Relaxed structures: amorphous SiO2/HfO2 with an oxide layer of 75% Sn and 25% Po

Each slab has the added oxide between SiO2 below and HfO2 above. Learned potentials melted, quenched and relaxed it. DFT then relaxed only its middle, for up to 12 steps.

A slab (Hf24O112Po2Si24Sn6), relaxed in r2SCAN:
168
Lattice="10.5 0 0 0 10.5 0 0 0 29" pbc="T T F"
O 4.976 3.59 5.07
O 7.311 4.863 5.122
O 5.118 6.359 5.131
O 6.064 8.851 5.183
O 5.819 0.955 5.272
O 8.28 0.032 5.403
O 0.345 1.408 5.449
O 8.697 2.614 5.377
O 3.318 1.573 5.549
Si 5.746 4.946 5.587
Si 4.845 2.131 5.822
O 3.46 8.271 5.786
Si 6.719 10.214 5.807
Si 8.514 4.124 5.934
O 9.864 5.05 5.88
Si 5.002 7.804 5.86
Si 9.296 1.217 5.953
Si 1.825 1.175 6.127
O 1.703 10.051 6.132
O 1.164 7.209 6.338
Si 2.095 8.552 6.612
Si 0.31 5.913 6.912
O 5.679 4.941 7.22
O 5.481 2.404 7.332
O 1.847 2.175 7.415
O 7.958 3.794 7.431
O 6.62 9.999 7.445
O 5.318 7.782 7.46
O 9.252 0.925 7.582
O 1.253 4.799 7.644
Si 6.4 3.652 7.904
O 9.771 6.56 7.937
O 2.117 8.838 8.211
Si 1.799 3.466 8.393
Si 5.643 9.071 8.394
O 8.858 8.914 8.611
O 4.357 10.012 8.712
O 3.306 3.616 8.867
Si 9.22 10.474 8.879
Si 9.197 7.411 9.137
O 0.631 3.294 9.531
O 6.235 3.593 9.515
Si 3.13 9.185 9.486
O 0.224 10.49 9.497
O 6.474 8.782 9.723
O 8.024 6.538 9.928
O 8.469 0.909 10.02
Po 4.551 2.838 10.355
O 3.925 8.082 10.365
Sn 9.835 2.304 10.541
O 10.112 7.42 10.527
O 2.349 10.032 10.657
Si 0.811 10.384 11.035
O 3.79 4.52 11.111
Si 8.79 6.864 11.366
Sn 5.688 8.275 11.442
O 0.688 1.399 11.65
O 8.616 3.248 11.701
O 5.606 6.357 11.882
O 10.371 9.524 12.034
O 7.903 8.037 12.064
O 5.676 2.68 12.167
Si 4.268 5.539 12.259
O 9.056 5.709 12.44
O 6.244 9.918 12.466
O 3.04 6.539 12.632
Po 8.33 9.991 12.881
Si 8.617 4.235 12.971
Si 5.705 3.46 13.561
O 7.096 4.388 13.645
O 4.543 4.607 13.585
O 4.711 8.262 13.71
Si 3.157 7.597 13.832
O 2.091 8.765 13.913
O 9.494 3.755 14.201
O 8.586 8.923 14.577
O 8.569 1.097 14.656
O 5.585 2.439 14.807
Si 5.272 8.966 15.11
O 3.274 6.726 15.219
O 2.911 1.724 15.441
O 6.286 10.225 15.396
O 3.908 9.813 15.527
Hf 1.741 9.828 15.614
Hf 9.315 2.567 15.81
Sn 7.325 5.807 15.819
Hf 4.859 1.147 16.048
O 5.444 4.987 16.039
O 5.863 7.684 15.961
O 0.183 0.687 16.102
O 0.73 3.562 16.081
Si 2.229 2.968 16.235
Si 3.942 5.677 16.209
O 0.768 8.251 16.18
Hf 8.512 10.141 16.213
O 3.13 4.298 16.331
O 7.799 3.939 16.494
O 8.115 1.399 17.237
O 7.471 9.054 17.596
O 2.163 10.047 17.597
O 4.93 2.399 17.684
O 9.547 6.065 17.723
O 4.173 6.4 17.673
O 2.143 2.351 17.757
Sn 5.977 4.111 17.942
O 1.597 6.007 17.912
O 6.866 6.036 17.881
O 4.794 9.613 17.944
Sn 0.44 7.697 18.035
O 9.882 9.597 17.978
O 10.026 2.637 18.059
Hf 5.82 7.929 18.174
Hf 0.666 0.815 18.276
Sn 0.507 4.392 18.254
Hf 8.36 2.16 19.348
O 7.399 3.968 19.322
O 2.038 7.982 19.332
Hf 3.341 9.683 19.332
Hf 3.411 2.486 19.409
Hf 8.373 6.008 19.428
Hf 3.075 6.128 19.402
Hf 8.369 9.463 19.442
O 2.119 4.218 19.558
O 4.651 4.343 19.569
O 7.271 0.608 19.659
O 2.046 0.856 19.739
O 7.217 7.758 19.731
O 9.787 7.678 19.787
O 4.526 7.752 19.837
O 9.842 0.758 19.871
O 4.527 0.855 19.918
O 9.844 4.53 19.895
O 3.445 2.54 21.512
O 8.696 2.536 21.512
O 3.448 6.033 21.507
O 8.695 6.038 21.507
O 3.445 9.55 21.505
O 8.694 9.549 21.503
O 0.721 2.538 21.711
O 5.971 2.535 21.701
O 0.718 6.035 21.704
O 5.969 6.031 21.708
O 0.718 9.54 21.701
O 5.968 9.535 21.704
Hf 4.852 0.786 21.993
Hf 10.102 0.788 21.996
Hf 4.853 4.282 21.998
Hf 10.104 4.285 21.999
Hf 4.858 7.784 21.994
Hf 10.105 7.788 21.991
Hf 2.189 2.537 23.098
Hf 7.436 2.533 23.094
Hf 2.19 6.035 23.09
Hf 7.441 6.032 23.093
Hf 2.189 9.54 23.088
Hf 7.441 9.537 23.09
O 1.036 0.785 23.522
O 3.478 0.788 23.467
O 6.285 0.786 23.519
O 8.727 0.785 23.468
O 1.04 4.289 23.525
O 3.48 4.287 23.471
O 6.288 4.281 23.523
O 8.728 4.287 23.467
O 1.043 7.788 23.513
O 3.482 7.789 23.46
O 6.293 7.783 23.519
O 8.732 7.789 23.46

A slab (Hf24O112Po2Si24Sn6), relaxed in r2SCAN:
168
Lattice="10.5 0 0 0 10.5 0 0 0 30" pbc="T T F"
O 4.485 0.013 5.056
O 4.401 7.62 5.119
O 4.502 2.638 5.602
O 2.312 8.982 5.696
Si 3.951 9.093 5.655
O 3.802 5.15 5.798
Si 5.057 1.201 6.053
O 6.688 1.162 6.218
O 2.048 3.235 6.43
Si 3.596 3.694 6.447
Si 4.222 6.594 6.399
O 0.42 6.954 6.833
Si 1.615 8.083 6.905
O 8.996 0.065 7.105
O 10.227 4.294 7.056
O 5.656 6.439 7.142
O 4.698 9.013 7.119
O 8.428 6.353 7.331
O 2.917 7.122 7.314
Si 7.608 0.792 7.534
Si 0.862 3.185 7.53
O 4.47 0.941 7.57
Si 9.959 5.845 7.572
O 0.477 1.61 7.713
O 0.916 9.347 7.706
Si 10.395 0.1 7.967
O 4.059 3.789 7.994
Si 6.963 6.134 8.034
O 6.933 4.547 8.324
Si 5.059 10.08 8.266
O 8.03 2.126 8.405
O 6.671 10.283 8.433
O 1.39 3.783 8.957
O 10.357 5.915 9.137
Si 7.322 3.275 9.261
O 6.775 7.077 9.338
O 9.865 10.44 9.488
Si 4.493 3.514 9.557
O 5.883 2.697 9.652
O 4.271 10.006 9.651
Si 0.855 4.943 9.974
O 4.689 5.027 10.116
O 3.943 7.53 10.094
O 8.27 3.511 10.537
O 2.162 5.686 10.501
O 8.487 8.401 10.638
O 3.699 2.711 10.748
Si 3.692 6.088 10.776
Si 7.031 7.695 10.798
Si 4.232 8.926 10.833
Si 9.284 9.785 10.82
O 0.013 4.503 11.258
O 5.844 8.815 11.323
O 8.352 0.257 11.708
Si 9.394 3.439 11.71
O 0.175 9.666 11.74
O 2.999 9.312 11.84
O 6.916 6.529 11.91
O 10.204 2.064 11.988
O 5.416 1.123 12.244
Si 4.236 2.239 12.25
O 3.92 6.295 12.362
O 1.302 7.386 12.548
Si 1.51 8.954 12.453
O 2.81 1.8 12.962
O 8.663 3.766 13.103
Sn 6.846 10.446 13.08
O 4.694 3.515 13.181
Hf 10.11 0.726 13.403
O 1.669 4.232 13.404
O 7.832 8.651 13.514
Sn 2.365 6.049 13.579
Sn 6.706 7.042 13.802
O 1.21 9.742 13.865
Si 2.034 2.786 13.993
O 8.38 0.649 14.269
O 5.512 9.624 14.29
O 6.804 5.086 14.372
O 0.767 1.952 14.627
Si 8.257 4.308 14.562
O 3.895 5.777 14.948
O 9.374 5.335 15.064
Po 4.851 3.963 15.222
O 1.552 6.791 15.254
O 2.889 3.018 15.403
O 9.962 8.161 15.464
O 2.957 0.317 15.581
O 7.952 3.085 15.58
O 6.649 7.432 15.714
Sn 1.436 8.993 15.784
O 3.449 8.377 15.936
O 5.726 1.692 16.041
Sn 4.704 10.035 16.027
Po 8.116 8.883 16.117
Hf 10.286 6.311 16.532
O 0.371 10.495 16.635
Hf 1.854 1.501 16.718
Si 7.051 2.363 16.742
Hf 3.077 6.526 16.883
O 4.303 4.948 17.314
O 1.47 5.257 17.314
O 8.655 7.244 17.416
O 1.265 7.848 17.494
O 5.976 9.701 17.48
O 7.882 1.363 17.71
O 6.588 3.638 17.701
O 0.237 2.166 17.811
O 9.481 4.861 17.844
O 2.497 0.049 18.202
O 2.78 2.824 18.22
O 8.454 9.494 18.32
Hf 0.627 3.955 18.599
O 3.641 7.59 18.557
Hf 9.773 0.548 18.695
Hf 4.755 3.796 18.927
O 5.176 1.546 19.033
O 6.525 6.348 19.096
Hf 6.714 0.192 19.187
Hf 7.944 4.483 19.257
Hf 8.065 7.644 19.343
Hf 1.866 8.48 19.406
Sn 3.13 1.316 19.582
O 9.414 3.252 19.886
O 0.375 9.85 19.91
O 0.621 7.19 20.038
O 4.024 5.385 20.087
Hf 4.909 7.216 20.122
O 6.46 8.835 20.127
O 8.484 0.614 20.219
O 6.346 3.755 20.281
O 8.739 5.965 20.317
O 1.191 4.426 20.416
O 1.313 1.664 20.611
O 3.817 2.973 20.747
O 3.606 0.215 21.098
O 3.18 8.124 21.115
O 8.934 8.336 21.129
Hf 0.059 3.014 21.614
Hf 2.777 4.723 21.706
Hf 10.237 6.565 21.811
O 5.889 6.952 21.943
Hf 10.049 9.994 21.927
Hf 5.499 2.882 22.025
O 6.257 0.925 22.115
O 1.712 6.296 22.26
Hf 2.616 1.204 22.495
O 9.805 4.629 22.541
O 9.764 1.461 22.637
Hf 7.478 8.248 22.576
O 1.863 3.133 22.667
O 7.285 3.336 22.832
O 4.497 4.756 22.769
O 1.33 10.26 22.798
O 0.244 8.171 23.046
Hf 2.335 8.328 23.05
O 8.42 9.927 23.193
O 4.332 1.947 23.319
O 8.541 6.67 23.282
Hf 5.371 0.012 23.732
Hf 8.053 1.585 23.753
Hf 5.139 6.47 23.792
O 3.452 10.061 23.75
O 5.937 8.54 23.902
Hf 8.178 4.712 23.967
O 3.385 7.201 24.294
O 6.524 5.471 24.766
O 6.611 0.893 24.922
O 8.776 3.057 24.872

A slab (Hf24O112Po2Si24Sn6), relaxed in r2SCAN:
168
Lattice="10.5 0 0 0 10.5 0 0 0 30" pbc="T T F"
O 0.985 2.749 5.486
O 1.237 5.369 5.613
O 4.037 5.784 5.684
O 2.299 7.861 5.838
O 2.121 0.061 5.86
O 10.129 0.573 5.861
O 9.185 4.072 6.069
Si 1.067 1.28 6.195
O 7.373 2.01 6.248
Si 0.334 4.105 6.183
O 6.572 4.59 6.172
Si 2.515 6.272 6.161
O 6.233 7.219 6.232
O 8.583 8.67 6.165
Si 5.492 5.781 6.498
Si 7.741 3.559 6.7
Si 1.964 9.177 6.735
O 6.373 9.893 6.705
Si 9.562 9.841 6.773
Si 7.108 8.425 6.864
Si 7.122 0.737 7.263
O 0.416 9.106 7.285
O 8.574 0.166 7.79
O 1.441 1.63 7.764
O 0.587 4.054 7.784
O 2.531 6.176 7.778
O 5.068 5.57 8.058
O 2.905 9.26 8.061
O 3.155 3.699 8.329
O 7.752 3.458 8.355
O 7.347 8.009 8.424
O 6.284 1.317 8.52
Si 1.657 3.068 8.5
Si 3.575 5.255 8.613
Si 2.977 9.949 9.533
Si 8.535 3.917 9.694
O 4.607 9.829 9.75
Si 5.9 0.337 9.83
Si 7.889 8.494 9.892
O 2.723 0.968 10.025
O 1.276 3.004 10.043
O 9.172 5.309 10.022
O 9.52 8.574 9.975
O 3.24 5.549 10.164
O 1.703 9.215 10.202
O 7.205 9.941 10.162
O 0.976 6.9 10.778
Si 0.427 8.422 10.781
O 5.659 1.395 10.976
O 8.804 3.026 10.985
O 7.333 7.466 11.004
Si 2.156 2.081 11.082
Si 2.147 5.92 11.332
O 3.502 2.791 11.636
Si 5.004 2.368 12.05
O 1.338 4.68 12.002
O 5.955 3.689 12.066
Sn 9.858 4.56 12.051
O 1.138 1.664 12.226
O 0.164 9.045 12.287
O 3.075 6.655 12.435
Si 6.792 7.449 12.523
O 5.287 8.114 12.482
O 2.777 9.268 12.706
O 9.487 6.302 12.791
Si 3.762 8.002 12.976
O 6.71 5.924 13.078
Si 1.302 9.332 13.45
O 5.078 1.622 13.479
Si 6.252 4.445 13.476
O 7.659 8.252 13.613
O 9.74 3.278 13.764
Sn 0.933 2.042 14.19
O 4.934 4.455 14.348
Sn 9.456 7.568 14.314
O 1.113 0.092 14.396
O 7.29 3.51 14.379
O 1.078 7.964 14.366
O 3.786 7.981 14.603
O 2.615 2.792 14.669
O 8.056 1.4 15.229
Hf 5.954 1.8 15.18
Si 8.82 2.892 15.233
O 1.896 5.484 15.462
O 9.425 9.172 15.469
O 8.978 6.115 15.583
Hf 3.439 4.245 15.672
O 6.073 10.371 15.73
O 10.358 2.466 15.935
Hf 2.319 7.252 16.017
Po 5.469 7.787 15.951
Sn 7.987 10.08 16.342
O 4.294 6.144 16.43
O 4.872 2.712 16.595
O 8.171 3.494 16.718
O 4.023 8.557 17.11
O 0.979 8.023 17.158
O 7.189 8.392 17.288
O 2.695 3.708 17.49
Po 8.643 5.663 17.499
O 10.428 4.912 17.826
O 8.217 0.487 18.087
Hf 0.817 3.139 18.128
Sn 7.765 2.458 18.513
O 2.334 1.426 18.605
Hf 4.025 2.572 18.559
O 2.498 6.499 18.667
O 5.901 6.625 18.725
O 9.244 7.355 18.74
O 5.889 1.676 18.757
O 9.701 2.261 19.019
Hf 4.101 7.733 19.026
Hf 0.765 7.855 19.086
O 7.281 4.205 19.275
Sn 7.388 8.067 19.333
O 5.525 9.118 19.584
O 0.298 9.73 19.616
O 2.662 8.929 19.712
O 4.3 4.13 19.813
O 1.442 3.768 19.853
Hf 9.438 0.534 20.245
Hf 2.218 0.29 20.268
Hf 5.973 5.32 20.307
Hf 6.048 0.362 20.352
Hf 2.413 5.339 20.36
O 7.878 9.641 20.408
O 4.118 1.186 20.628
O 7.659 1.624 20.719
O 4.207 6.587 20.78
O 0.917 6.678 20.751
O 7.404 6.729 20.811
O 0.678 1.37 20.907
O 2.426 0.226 22.444
O 5.935 0.23 22.442
O 9.436 0.229 22.438
O 2.424 5.478 22.446
O 5.933 5.483 22.442
O 9.431 5.482 22.448
O 2.429 2.75 22.644
O 5.931 2.754 22.634
O 9.43 2.757 22.636
O 2.439 8.003 22.641
O 5.938 8.006 22.633
O 9.441 8.004 22.641
Hf 0.678 1.636 22.927
Hf 4.181 1.639 22.929
Hf 7.683 1.638 22.923
Hf 0.688 6.887 22.934
Hf 4.188 6.889 22.928
Hf 7.687 6.889 22.928
Hf 2.43 4.221 24.029
Hf 5.933 4.223 24.023
Hf 9.43 4.222 24.029
Hf 2.439 9.472 24.029
Hf 5.94 9.472 24.024
Hf 9.441 9.475 24.025
O 0.682 0.261 24.399
O 4.184 0.263 24.398
O 7.692 0.263 24.393
O 0.682 5.511 24.406
O 4.18 5.513 24.395
O 7.679 5.515 24.401
O 0.676 3.07 24.456
O 4.184 3.074 24.454
O 7.679 3.072 24.452
O 0.692 8.319 24.461
O 4.194 8.322 24.456
O 7.687 8.322 24.454

A slab (Hf24O112Po2Si24Sn6), relaxed in r2SCAN:
168
Lattice="10.5 0 0 0 10.5 0 0 0 29" pbc="T T F"
O 3.092 10.142 5.147
O 5.09 1.649 5.164
O 2.459 2.173 5.18
O 7.808 2.2 5.429
O 2.63 7.328 5.454
Si 3.602 1.123 5.649
O 10.441 2.784 5.744
O 6.095 4.151 5.691
O 2.141 4.635 5.837
O 9.418 0.23 5.907
Si 6.279 2.517 5.881
O 0.182 6.115 5.899
Si 3.26 8.761 5.997
Si 1.507 3.139 6.076
Si 9.194 1.832 6.205
Si 1.749 6.162 6.23
O 4.846 8.746 6.22
O 8.343 5.433 6.336
O 9.32 8.074 6.464
O 6.265 6.781 6.636
Si 6.777 5.261 6.681
Si 9.443 6.507 6.835
O 7.219 9.412 6.759
Si 8.832 9.543 6.86
Si 6.088 8.315 7.126
O 3.617 1.126 7.28
O 6.202 2.205 7.48
O 2.619 8.9 7.475
O 1.699 2.822 7.671
O 8.988 1.961 7.83
O 1.749 6.509 7.837
O 6.53 4.688 8.181
Si 3.077 2.262 8.307
O 4.138 3.494 8.407
O 9.324 9.931 8.359
O 9.465 6.393 8.467
Si 2.61 7.685 8.549
Si 5.746 3.326 8.558
O 5.972 8.357 8.759
O 3.969 6.852 8.863
Si 9.346 0.908 9.046
O 0.306 1.069 9.741
O 2.896 1.548 9.701
Si 5.082 7.492 9.796
O 2.057 8.176 9.976
O 8.169 1.126 10.13
O 6.006 2.845 10.074
Si 9.608 6.361 10.132
O 5.644 6.149 10.42
Si 1.646 1.128 10.634
O 8.165 5.921 10.721
O 10.026 7.798 10.791
O 4.461 8.662 10.779
O 0.15 5.333 10.857
O 7.913 9.063 10.898
Po 6.663 0.097 11.02
Si 2.863 8.839 11.221
O 2.285 10.327 11.358
Si 6.786 5.861 11.514
O 1.555 2.294 11.745
Si 5.809 3.014 11.689
Si 9.284 8.83 11.812
O 4.24 2.913 12.025
O 6.516 4.39 12.162
O 10.038 10.17 12.204
O 6.613 1.724 12.296
O 2.365 4.671 12.424
O 6.478 7.039 12.541
Si 2.733 3.111 12.598
O 2.782 8.172 12.65
Sn 0.555 5.273 12.823
O 8.736 8.043 13.134
O 6.739 9.723 13.244
Si 7.16 8.11 13.549
O 8.824 2.259 13.834
O 9.264 5.247 13.798
O 1.025 6.944 13.929
Po 0.042 1.065 14.052
O 2.512 2.528 14.062
Si 2.53 7.663 14.167
O 3.709 6.664 14.604
Hf 7.248 0.697 14.764
O 5.629 1.782 14.759
O 0.968 4.607 14.95
Sn 8.23 3.919 14.972
O 6.564 7.658 14.952
O 9.293 10.404 15.039
O 6.345 4.596 15.24
O 2.347 8.812 15.282
Sn 10.411 6.214 15.634
O 9.303 7.77 15.708
Hf 5.278 6.376 15.828
O 0.412 1.867 15.902
Sn 1.932 3.12 15.937
O 7.754 2.33 16.173
Hf 5.301 2.894 16.321
O 7.24 10.077 16.345
O 8.987 5.014 16.532
O 3.498 2.22 16.589
O 4.195 4.784 16.797
Hf 9.006 9.256 16.893
O 1.087 6.817 17.155
O 4.084 7.413 17.303
Hf 2.393 8.907 17.332
O 0.515 9.814 17.518
O 6.45 6.81 17.556
O 5.767 1.389 17.689
O 1.534 4.12 17.686
O 6.776 3.92 18.027
Hf 2.764 5.779 18.034
Hf 7.739 1.851 18.19
Sn 7.979 5.733 18.213
O 3.413 10.213 18.349
O 9.038 7.706 18.377
O 8.738 0.111 18.609
O 9.515 2.515 18.799
O 2.344 7.663 18.943
Hf 5.322 7.357 19.209
Hf 0.108 0.477 19.286
Hf 4.857 0.613 19.313
O 9.577 5.412 19.31
Hf 0.295 7.315 19.341
Sn 0.361 3.844 19.363
Hf 5.313 3.883 19.508
O 4.177 5.593 19.455
O 4.06 2.432 19.563
O 5.892 9.209 19.662
O 1.462 5.545 19.831
O 1.271 2.085 19.858
O 6.678 2.136 19.93
O 6.686 5.837 19.883
O 0.753 9.222 19.981
O 0.094 0.427 21.51
O 5.343 0.422 21.522
O 0.089 3.923 21.511
O 5.339 3.917 21.524
O 0.091 7.425 21.512
O 5.34 7.413 21.523
O 2.623 0.422 21.706
O 7.871 0.42 21.716
O 2.619 3.926 21.708
O 7.866 3.917 21.724
O 2.62 7.425 21.708
O 7.869 7.419 21.719
Hf 1.505 2.173 21.989
Hf 6.754 2.167 22.011
Hf 1.504 5.674 21.992
Hf 6.754 5.668 22.01
Hf 1.506 9.174 21.992
Hf 6.758 9.169 22.006
Hf 4.089 0.42 23.103
Hf 9.347 0.421 23.101
Hf 4.088 3.922 23.104
Hf 9.346 3.918 23.102
Hf 4.088 7.421 23.104
Hf 9.345 7.42 23.102
O 0.142 2.174 23.468
O 2.942 2.173 23.519
O 5.384 2.168 23.483
O 8.199 2.167 23.536
O 0.141 5.672 23.469
O 2.942 5.675 23.523
O 5.385 5.666 23.483
O 8.2 5.672 23.532
O 0.14 9.176 23.467
O 2.941 9.172 23.526
O 5.384 9.17 23.473
O 8.198 9.172 23.532

A slab (Hf24O112Po2Si24Sn6), relaxed in r2SCAN:
168
Lattice="10.5 0 0 0 10.5 0 0 0 29" pbc="T T F"
O 4.387 8.602 5.016
O 2.157 7.042 5.156
O 7.006 9.18 5.181
O 1.742 9.541 5.234
O 4.971 0.527 5.426
O 9.665 8.575 5.443
Si 2.89 8.423 5.591
Si 5.517 9.542 5.733
O 10.315 5.756 5.836
O 5.868 2.868 5.87
O 2.182 4.626 5.895
O 7.888 6.806 5.939
O 10.125 0.453 5.963
O 8.047 4.34 6.04
Si 8.16 8.385 6.015
Si 1.388 6 6.133
Si 0.329 9.527 6.053
O 3.144 2.26 6.179
Si 4.702 1.822 6.337
O 0.4 2.81 6.354
Si 8.85 5.644 6.504
Si 1.938 3.24 6.658
Si 7.188 3.207 6.762
Si 9.874 1.693 6.935
O 8.286 2.009 6.918
O 3.113 8.473 7.208
O 5.635 9.435 7.346
O 8.072 8.752 7.609
O 0.643 9.047 7.591
O 1.496 6.551 7.665
O 4.987 1.571 7.93
O 8.966 5.626 8.128
Si 1.843 8.073 8.132
O 1.97 3.516 8.243
O 6.578 3.609 8.232
O 10.328 1.296 8.42
Si 6.776 9.222 8.473
O 4.364 4.298 8.808
O 6.881 0.161 9.201
Si 5.479 0.975 9.369
Si 2.917 4.015 9.433
O 6.306 8.105 9.523
O 1.842 0.113 9.634
Si 5.711 3.794 9.55
Si 0.323 0.597 9.737
Si 9.128 5.646 9.733
O 1.989 7.919 9.748
O 2.415 5.364 10.074
O 9.06 4.086 10.178
O 10.485 6.342 10.227
O 9.654 10.079 10.204
O 4.454 0.128 10.263
O 5.793 2.307 10.255
O 7.979 6.461 10.526
O 3.178 2.924 10.63
Si 1.533 6.591 10.595
O 0.515 1.744 10.899
Si 6.995 7.663 10.916
O 5.773 4.609 10.976
Sn 2.872 0.97 11.118
Sn 9.956 3.184 11.631
O 7.697 8.994 11.558
Si 8.903 10.057 11.637
O 5.926 7.233 12.049
O 8.566 1.088 12.153
O 1.109 4.009 12.211
O 1.742 6.564 12.207
Sn 4.793 3.492 12.319
O 1.874 0.114 12.562
O 9.965 9.416 12.685
O 3.955 1.704 12.77
Si 1.88 5.145 13.06
O 3.458 4.682 13.213
O 9.012 3.549 13.3
Si 0.606 10.278 13.416
O 6.181 2.654 13.628
Sn 5.494 8.329 13.579
O 3.558 8.43 13.584
O 6.229 10.178 13.962
Po 8.355 1.931 14.24
O 10.336 0.879 14.369
Sn 4.928 1.195 14.535
O 1.098 5.325 14.485
O 1.192 9.348 14.649
Si 2.841 9.035 14.913
O 3.495 10.483 15.229
O 6.126 7.861 15.342
O 8.893 8.641 15.659
O 4.609 2.848 15.8
O 9.346 3.024 15.927
Sn 0.375 4.293 15.986
O 2.613 7.967 16.054
Hf 7.105 9.439 16.07
O 2.038 3.151 16.173
Hf 10.332 9.847 16.236
O 6.047 0.795 16.292
Si 3.494 3.864 16.391
O 3.487 5.436 16.365
O 8.66 0.524 16.552
O 10.431 5.623 17.4
O 0.559 0.752 17.648
Hf 3.181 7.005 17.722
Hf 5.462 1.963 17.819
O 0.214 8.7 17.822
O 7.264 8.785 17.913
Hf 9.185 1.973 17.968
O 3.787 3.428 18.01
O 4.051 8.713 18.038
O 3.72 0.917 18.098
O 7.336 2.863 18.055
O 0.343 3.246 18.094
O 7.343 5.696 18.061
Po 8.874 7.049 18.093
Hf 2.047 1.961 18.429
O 4.647 6.143 18.818
O 2.065 5.782 19.075
O 5.931 0.683 19.258
O 9.037 0.532 19.354
Hf 7.448 4.376 19.514
Hf 0.387 4.715 19.508
Hf 0.397 9.786 19.535
Hf 3.889 9.857 19.533
Hf 3.816 4.685 19.666
Hf 7.308 9.784 19.651
O 9.228 5.86 19.783
O 1.924 0.643 19.86
O 9.128 3.3 19.956
O 2.071 3.362 20.036
O 5.588 3.571 19.986
O 2.113 8.63 20.009
O 9.1 8.559 20.024
O 5.607 8.762 20.173
O 0.353 4.538 21.704
O 3.853 4.539 21.706
O 7.355 4.535 21.705
O 0.361 9.789 21.7
O 3.86 9.784 21.701
O 7.355 9.787 21.703
O 0.354 2.013 21.898
O 3.857 2.011 21.891
O 7.352 2.01 21.896
O 0.35 7.261 21.899
O 3.854 7.259 21.901
O 7.358 7.257 21.893
Hf 2.105 3.128 22.184
Hf 5.603 3.13 22.186
Hf 9.102 3.128 22.186
Hf 2.103 8.375 22.184
Hf 5.607 8.376 22.185
Hf 9.104 8.378 22.184
Hf 0.356 0.54 23.284
Hf 3.857 0.54 23.282
Hf 7.353 0.542 23.287
Hf 0.349 5.79 23.289
Hf 3.851 5.79 23.291
Hf 7.354 5.792 23.288
O 2.108 1.686 23.707
O 5.602 1.691 23.714
O 9.102 1.69 23.713
O 2.102 4.494 23.66
O 5.601 4.498 23.661
O 9.102 4.498 23.66
O 2.098 6.936 23.713
O 5.607 6.939 23.712
O 9.1 6.942 23.719
O 2.109 9.744 23.655
O 5.608 9.747 23.657
O 9.108 9.751 23.652
